Relaxed structures: Si0.125Ge0.875/Si0.375Ge0.625 on Ge(001)

Each layer is strained to the substrate's lattice, and an alloy is one quasirandom cell.

A superlattice of the two layers (Ge69Si27), relaxed in r2SCAN:
96
Lattice="7.9903 0 0 0 7.9903 0 0 0 33.2807" pbc="T T T"
Si 0.025 0.004 0.716
Ge 3.999 4.024 0.65
Ge 7.982 3.989 0.679
Ge 3.966 7.958 0.69
Si 1.977 0.005 2.067
Ge 2.004 3.989 2.072
Ge 5.983 4.003 2.086
Ge 6.012 7.982 2.067
Ge 2.025 1.968 3.474
Ge 5.961 1.992 3.49
Ge 1.988 6.02 3.453
Ge 5.998 5.997 3.494
Ge 0.001 1.995 4.873
Si 3.99 1.99 4.875
Ge 0.006 5.995 4.899
Ge 3.984 6 4.878
Ge 0 0.011 6.302
Ge 3.993 0.029 6.269
Ge 0.003 3.985 6.298
Ge 3.989 3.966 6.265
Ge 2.006 0.012 7.699
Ge 5.982 0.01 7.699
Ge 2.002 3.983 7.706
Ge 5.986 3.984 7.706
Ge 2.023 1.994 9.134
Ge 5.968 1.989 9.142
Ge 1.999 5.997 9.101
Ge 5.993 6 9.108
Ge 0.007 1.968 10.537
Si 3.99 1.993 10.515
Ge 0.006 6.023 10.536
Ge 3.991 5.997 10.514
Si 0.027 0.006 11.935
Ge 3.967 0.03 11.909
Ge 0.003 3.99 11.922
Ge 3.992 3.966 11.891
Si 1.978 0.009 13.288
Ge 6.014 0.015 13.286
Ge 2.005 3.987 13.325
Ge 5.984 3.982 13.315
Ge 2.018 1.957 14.713
Ge 5.974 1.989 14.74
Ge 1.999 6.034 14.685
Ge 5.99 6.002 14.688
Ge 0.009 1.988 16.136
Si 3.988 1.981 16.111
Ge 4.001 6.012 16.107
Ge 7.984 6.006 16.107
Si 3.991 3.972 17.417
Si 4.02 0.027 17.469
Si 0.006 4.006 17.456
Si 7.967 7.982 17.496
Si 5.987 0.023 18.814
Ge 2.009 4.026 18.801
Ge 5.984 3.972 18.792
Ge 2.006 7.962 18.823
Ge 1.996 2.007 20.194
Si 5.995 1.977 20.159
Si 2.03 5.985 20.211
Ge 5.962 6.016 20.187
Ge 4.032 2.001 21.551
Ge 7.954 2.001 21.564
Ge 0.026 5.988 21.565
Si 3.973 5.99 21.563
Ge 3.991 7.968 22.935
Ge 0.006 0.002 22.976
Ge 4.023 4.018 22.956
Ge 7.964 3.992 22.996
Ge 2.014 0.028 24.384
Ge 2.013 3.968 24.381
Si 5.98 4.003 24.356
Ge 5.979 7.981 24.357
Ge 5.961 2.027 25.737
Ge 5.963 5.962 25.746
Si 2.031 1.997 25.77
Ge 2.026 5.994 25.779
Ge 0.023 2.001 27.125
Si 3.975 2.003 27.127
Si 4.009 5.988 27.15
Ge 7.975 5.99 27.15
Si 4.024 0.004 28.446
Si 7.964 0.001 28.493
Si 0.002 3.995 28.491
Si 3.994 3.992 28.453
Si 5.982 0.026 29.809
Ge 2.004 4.027 29.832
Ge 5.987 3.965 29.834
Ge 2.01 7.959 29.806
Ge 1.998 1.988 31.196
Si 5.991 1.957 31.184
Si 2.022 6.002 31.219
Ge 5.967 6.032 31.199
Ge 4.022 1.982 32.566
Ge 7.962 1.956 32.581
Ge 0.027 6.031 32.589
Si 3.97 6.005 32.561
